Relaxed structures: Pbcn W2C(010) on P6/mmm ThIr5(11-21)

2 cells of W2C(010) on 1 of ThIr5(11-21), with [101] along [1-213]; the film is strained by −2.3% and −2.8% in the plane and +2.6% along its normal. The learned potential PET-MAD placed the film on the substrate, for up to three pairs of terminations. DFT then relaxed up to 6 Å on each side of the interface, with the rest of the substrate held and the rest of the film rigid, and the same atoms of each slab alone.

The interface (16 C, 30 Ir, 6 Th and 32 W atoms), relaxed in r2SCAN+rVV10:
84
Lattice="6.831 0 0 -0.7068 6.7943 0 0 0 38.4" pbc="T T F"
Ir 3.165 3.308 6.841
Ir 2.224 1.187 7.546
Ir 5.181 4.461 7.543
Th 5.367 1.317 7.588
Ir 0.702 3.429 7.554
Ir 2.779 5.741 7.554
Ir 0.227 5.954 8.333
Ir 0.629 1.579 9.542
Ir 4.612 5.999 9.543
Ir 2.874 0.222 9.865
Ir 6.201 3.914 9.866
Th 2.66 3.752 9.957
Ir 5.103 1.557 10.715
Ir 2.748 1.628 12.008
Ir 0.353 2.76 12.008
Ir 4.79 3.892 12.008
Th 0 6.157 12.008
Ir 3.416 6.157 12.008
Ir 2.395 3.999 13.136
Ir -0.095 4.127 14.138
Th 4.834 1.817 14.246
Ir 2.025 6.484 14.151
Ir 4.407 5.285 14.346
Ir 1.322 1.871 14.37
Ir -0.356 6.482 15.429
Th 1.996 4.354 16.121
Ir 2.612 0.796 16.545
Ir 5.584 4.103 16.495
Ir 0.273 1.994 16.834
Ir 4.175 6.34 16.781
Ir 4.676 1.966 17.789
Ir 3.784 4.388 18.404
Ir 2.123 2.426 18.526
Th -0.314 6.346 18.462
Ir 3.604 0.015 19.166
Ir -0.318 3.42 19.153
C 5.086 3.119 20.547
W 1.854 4.507 20.52
C 1.287 6.469 20.472
W 5.471 1.169 20.635
W 1.418 1.651 20.732
W 4.51 5.032 20.718
C 1.69 3.146 22.136
W -0.353 3.397 22.131
W -0.109 6.236 22.136
W 2.645 6.771 22.11
W 3.716 2.86 22.187
C 4.698 6.529 22.167
W 5.578 1.159 23.692
C 3.532 1.395 23.674
W 1.503 1.691 23.691
W 1.803 4.569 23.68
C -0.234 4.822 23.677
W 4.553 5.063 23.683
W 3.648 2.819 25.244
W -0.119 6.23 25.244
W 3.419 0.019 25.259
C 0.118 1.434 25.272
W -0.343 3.43 25.262
C 3.177 4.818 25.276
W 5.532 1.114 26.799
W 1.527 1.731 26.801
C 5.06 3.122 26.769
W 1.763 4.511 26.799
W 4.59 5.128 26.801
C 1.291 6.519 26.769
W 3.688 2.856 28.347
W 6.434 3.387 28.346
W -0.081 6.253 28.347
W 2.665 6.784 28.346
C 1.645 3.122 28.365
C 4.707 6.519 28.365
W 5.576 1.164 29.899
C 3.531 1.422 29.898
W 1.488 1.682 29.898
W 1.807 4.561 29.899
C -0.238 4.819 29.898
W 4.55 5.079 29.898
W 3.759 2.958 31.309
W 6.367 3.285 31.312
W -0.01 6.355 31.309
W 2.598 6.682 31.312
C 0.114 1.422 31.613
C 3.176 4.819 31.613

The slab of P6/mmm ThIr5(11-21) alone (30 Ir and 6 Th atoms), relaxed in r2SCAN+rVV10:
36
Lattice="6.831 0 0 -0.7068 6.7943 0 0 0 25.6" pbc="T T F"
Ir 3.165 3.308 6.878
Ir 2.224 1.187 7.583
Th 5.367 1.317 7.625
Ir 0.702 3.429 7.592
Ir 5.181 4.461 7.58
Ir 2.779 5.741 7.591
Ir 0.227 5.954 8.37
Ir 0.629 1.579 9.58
Ir 4.612 5.999 9.58
Ir 2.874 0.222 9.902
Ir 6.201 3.914 9.903
Th 2.66 3.752 9.994
Ir 5.103 1.557 10.752
Ir 2.748 1.628 12.046
Ir 0.353 2.76 12.046
Ir 4.79 3.892 12.046
Th 0 6.157 12.046
Ir 3.416 6.157 12.046
Ir 2.395 3.999 13.173
Ir -0.074 4.09 14.201
Ir 2.048 6.444 14.201
Th 4.853 1.782 14.307
Ir 1.318 1.852 14.373
Ir 4.418 5.291 14.374
Ir -0.267 6.398 15.498
Th 2.095 4.269 16.305
Ir 2.593 0.868 16.493
Ir 5.529 4.125 16.493
Ir 0.172 1.901 16.795
Ir 4.251 6.427 16.795
Ir 4.559 2.048 17.89
Ir 2.052 2.432 18.577
Ir 3.917 4.501 18.577
Th -0.326 6.451 18.6
Ir -0.272 3.506 18.783
Ir 2.608 6.702 18.782

The strained slab of Pbcn W2C(010) alone (16 C and 32 W atoms), relaxed in r2SCAN+rVV10:
48
Lattice="6.831 0 0 -0.7068 6.7943 0 0 0 25.6" pbc="T T F"
C 4.972 3.198 7.17
C 1.203 6.596 7.17
W 5.584 1.349 7.49
W 1.301 1.653 7.49
W 1.815 4.746 7.49
W 4.363 5.05 7.49
C 1.558 3.199 8.881
C 4.62 6.596 8.881
W 3.281 0.038 8.961
W 3.604 2.962 8.963
W 6.343 3.435 8.961
W -0.165 6.359 8.963
W 5.483 1.242 10.449
W 1.401 1.758 10.449
W 1.714 4.64 10.449
W 4.463 5.155 10.449
C 3.442 1.5 10.461
C -0.327 4.897 10.461
W 3.334 0.102 12.034
C 0.027 1.5 12.043
W 3.55 2.899 12.033
W 6.397 3.499 12.034
C 3.089 4.898 12.043
W -0.219 6.296 12.033
C 4.973 3.2 13.549
C 1.204 6.597 13.549
W 5.445 1.192 13.579
W 1.44 1.809 13.581
W 1.676 4.589 13.579
W 4.502 5.206 13.581
W 3.284 0.067 15.126
W 3.601 2.934 15.127
C 1.557 3.2 15.145
W 6.347 3.464 15.126
W -0.168 6.331 15.127
C 4.619 6.597 15.145
W 5.488 1.241 16.679
C 3.443 1.499 16.678
W 1.401 1.759 16.678
W 1.72 4.638 16.679
C -0.326 4.897 16.678
W 4.463 5.157 16.678
W 3.672 3.036 18.089
W 6.279 3.363 18.092
W -0.097 6.433 18.089
W 2.51 6.76 18.092
C 0.026 1.499 18.393
C 3.088 4.897 18.393

The interface (16 C, 30 Ir, 6 Th and 32 W atoms), relaxed in r2SCAN+rVV10:
84
Lattice="6.831 0 0 -0.7068 6.7943 0 0 0 38.4" pbc="T T F"
Ir 3.165 3.308 6.841
Ir 2.224 1.187 7.546
Ir 5.181 4.461 7.543
Th 5.367 1.317 7.588
Ir 0.702 3.429 7.555
Ir 2.779 5.741 7.554
Ir 0.227 5.954 8.333
Ir 0.629 1.579 9.543
Ir 4.612 5.999 9.543
Ir 2.874 0.222 9.865
Ir 6.201 3.914 9.866
Th 2.66 3.752 9.957
Ir 5.103 1.557 10.715
Ir 2.748 1.628 12.008
Ir 0.353 2.76 12.008
Ir 4.79 3.892 12.008
Th 0 6.157 12.008
Ir 3.416 6.157 12.008
Ir 2.395 3.999 13.136
Ir 2.018 6.466 14.133
Th 4.827 1.794 14.233
Ir -0.113 4.1 14.152
Ir 1.337 1.861 14.348
Ir 4.409 5.283 14.364
Ir -0.346 6.465 15.438
Th 2.009 4.349 16.123
Ir 2.655 0.8 16.502
Ir 5.604 4.089 16.546
Ir 0.29 1.985 16.784
Ir 4.179 6.301 16.825
Ir 4.718 1.911 17.854
Ir 2.188 2.455 18.435
Th -0.268 6.415 18.446
Ir 3.859 4.402 18.505
Ir -0.278 3.258 19.152
Ir 2.691 6.75 19.152
C 3.521 1.427 20.549
C -0.168 4.851 20.507
W 5.528 1.301 20.636
W 1.858 4.566 20.557
W 1.499 1.679 20.734
W 4.602 5.005 20.732
C 1.713 3.164 22.102
W -0.34 3.434 22.12
W -0.03 6.274 22.114
C 4.772 6.569 22.078
W 2.713 6.741 22.092
W 3.752 2.845 22.153
W 5.572 1.124 23.714
W 1.582 1.735 23.691
C 5.129 3.139 23.703
W 1.809 4.523 23.702
W 4.646 5.149 23.699
C 1.347 6.527 23.696
W 3.466 0.043 25.236
C 0.17 1.439 25.206
W 3.702 2.832 25.23
W -0.297 3.443 25.233
C 3.233 4.835 25.211
W -0.068 6.228 25.24
W 5.635 1.178 26.797
C 3.583 1.441 26.812
W 1.534 1.701 26.798
W 1.866 4.575 26.797
C -0.185 4.838 26.812
W 4.596 5.098 26.798
W 3.411 0.013 28.329
W 3.759 2.866 28.328
C 1.7 3.139 28.321
W 6.473 3.41 28.329
W -0.01 6.263 28.328
C 4.762 6.536 28.321
W 5.551 1.112 29.934
W 1.621 1.765 29.934
W 1.782 4.509 29.934
W 4.683 5.162 29.934
C 5.115 3.136 29.951
C 1.346 6.533 29.951
W 3.61 0 31.231
W 3.564 2.874 31.233
W -0.159 3.397 31.231
W -0.205 6.271 31.233
C 0.168 1.437 31.611
C 3.23 4.834 31.611

The strained slab of Pbcn W2C(010) alone (16 C and 32 W atoms), relaxed in r2SCAN+rVV10:
48
Lattice="6.831 0 0 -0.7068 6.7943 0 0 0 25.6" pbc="T T F"
C 3.52 1.5 7.233
C -0.249 4.897 7.233
W 5.506 1.36 7.579
W 1.533 1.637 7.58
W 1.737 4.757 7.579
W 4.596 5.034 7.58
W 3.345 0.025 8.856
W 3.693 2.972 8.857
C 1.635 3.197 8.864
W 6.407 3.422 8.856
W -0.075 6.37 8.857
C 4.697 6.594 8.864
W 5.527 1.168 10.49
W 1.511 1.83 10.49
C 5.051 3.197 10.466
W 1.758 4.565 10.49
W 4.573 5.227 10.49
C 1.282 6.595 10.466
W 3.387 0.107 12.03
C 0.104 1.499 11.99
W 3.652 2.89 12.03
W 6.449 3.505 12.03
C 3.166 4.896 11.99
W -0.117 6.287 12.03
W 5.57 1.237 13.581
C 3.519 1.499 13.596
W 1.469 1.759 13.582
W 1.801 4.634 13.581
C -0.25 4.897 13.596
W 4.531 5.157 13.582
W 3.346 0.072 15.113
W 3.694 2.925 15.113
C 1.635 3.198 15.105
W 6.408 3.469 15.113
W -0.075 6.322 15.113
C 4.697 6.595 15.105
W 5.487 1.171 16.718
W 1.556 1.824 16.718
C 5.051 3.195 16.735
W 1.718 4.568 16.718
W 4.619 5.221 16.718
C 1.282 6.592 16.735
W 3.545 0.059 18.015
W 3.499 2.933 18.017
W -0.223 3.456 18.015
W -0.27 6.33 18.017
C 0.103 1.495 18.395
C 3.165 4.893 18.395

The interface (16 C, 30 Ir, 6 Th and 32 W atoms), relaxed in r2SCAN+rVV10:
84
Lattice="6.831 0 0 -0.7068 6.7943 0 0 0 38.4" pbc="T T F"
Ir 3.439 1.078 6.918
Ir 5.395 3.248 6.912
Ir 0.764 2.121 7.231
Ir 4.089 5.803 7.228
Th 0.394 5.787 7.34
Ir 2.969 3.479 7.798
Ir 2.276 1.252 9.236
Ir 5.116 4.397 9.236
Th 5.327 1.352 9.256
Ir 0.857 3.571 9.407
Ir 2.659 5.57 9.411
Ir 0.15 6.021 10.29
Ir 0.61 1.621 11.318
Ir 4.568 6.01 11.315
Ir 2.876 0.262 11.62
Ir 6.164 3.907 11.622
Th 2.732 3.684 11.734
Ir 5.143 1.522 12.651
Ir 2.748 1.628 13.778
Ir 0.353 2.76 13.778
Ir 4.79 3.892 13.778
Th 0 6.157 13.778
Ir 3.416 6.157 13.778
Ir 2.463 3.937 14.969
Th 4.99 1.706 15.883
Ir -0.011 4.237 15.854
Ir 1.904 6.331 15.851
Ir 1.304 1.841 16.215
Ir 4.423 5.364 16.221
Ir -0.376 6.49 17.627
Ir 3.019 0.741 17.965
Ir 5.666 3.808 18.016
Th 1.893 4.435 17.97
Ir 1.12 1.954 19.074
Ir 4.309 5.678 19.138
Ir 5.08 1.567 19.168
C 2.777 5.079 20.408
W -0.409 6.567 20.446
W 2.98 0.277 20.51
C 6.592 1.765 20.526
W 3.403 3.165 20.578
W 6.024 3.732 20.56
C 3.168 1.694 22.049
W 4.217 5.428 22.007
W 5.211 1.488 22.096
W 1.154 2.04 22.052
W 1.435 4.903 22.061
C 6.258 5.197 22.053
C 5.053 0.044 23.589
W 3.02 0.304 23.605
W 3.344 3.19 23.565
C 1.299 3.455 23.582
W 6.087 3.733 23.598
W -0.446 6.6 23.609
C 1.641 0.059 25.188
W 5.165 1.464 25.161
W 1.184 2.061 25.166
C 4.705 3.459 25.177
W 1.409 4.854 25.152
W 4.237 5.449 25.159
W 3.056 0.366 26.708
C 6.589 1.757 26.676
W 3.292 3.146 26.707
W 6.118 3.763 26.708
C 2.82 5.154 26.676
W -0.477 6.543 26.707
W 5.217 1.491 28.254
C 3.173 1.757 28.273
W 1.132 2.021 28.254
W 1.448 4.888 28.254
C 6.236 5.154 28.273
W 4.194 5.418 28.254
C 5.06 0.056 29.806
W 3.017 0.316 29.805
W 3.336 3.195 29.807
C 1.291 3.454 29.806
W 6.079 3.713 29.805
W -0.433 6.592 29.807
W 5.288 1.593 31.217
W 1.064 1.92 31.219
W 1.519 4.99 31.217
W 4.127 5.317 31.219
C 1.642 0.056 31.521
C 4.704 3.454 31.521

The slab of P6/mmm ThIr5(11-21) alone (30 Ir and 6 Th atoms), relaxed in r2SCAN+rVV10:
36
Lattice="6.831 0 0 -0.7068 6.7943 0 0 0 25.6" pbc="T T F"
Ir 3.439 1.078 6.776
Ir 5.395 3.248 6.77
Ir 0.764 2.121 7.09
Ir 4.089 5.803 7.086
Th 0.394 5.787 7.199
Ir 2.969 3.479 7.657
Ir 2.276 1.252 9.094
Th 5.327 1.352 9.114
Ir 5.116 4.397 9.094
Ir 0.857 3.571 9.266
Ir 2.659 5.57 9.269
Ir 0.15 6.021 10.148
Ir 0.61 1.621 11.176
Ir 4.568 6.01 11.173
Ir 2.876 0.262 11.479
Ir 6.164 3.907 11.48
Th 2.732 3.684 11.592
Ir 5.143 1.522 12.509
Ir 2.748 1.628 13.637
Ir 0.353 2.76 13.637
Ir 4.79 3.892 13.637
Th 0 6.157 13.637
Ir 3.416 6.157 13.637
Ir 2.387 4.005 14.82
Ir 1.417 1.695 15.821
Th 4.873 1.765 15.776
Ir 4.585 5.21 15.821
Ir 0.085 3.919 16.103
Ir 2.235 6.304 16.103
Ir -0.206 6.343 17.184
Ir 2.429 1.06 18.101
Ir 0.004 2.042 18.059
Th 2.188 4.184 18.076
Ir 5.321 4.269 18.101
Ir 4.094 6.58 18.059
Ir 4.434 2.161 18.978
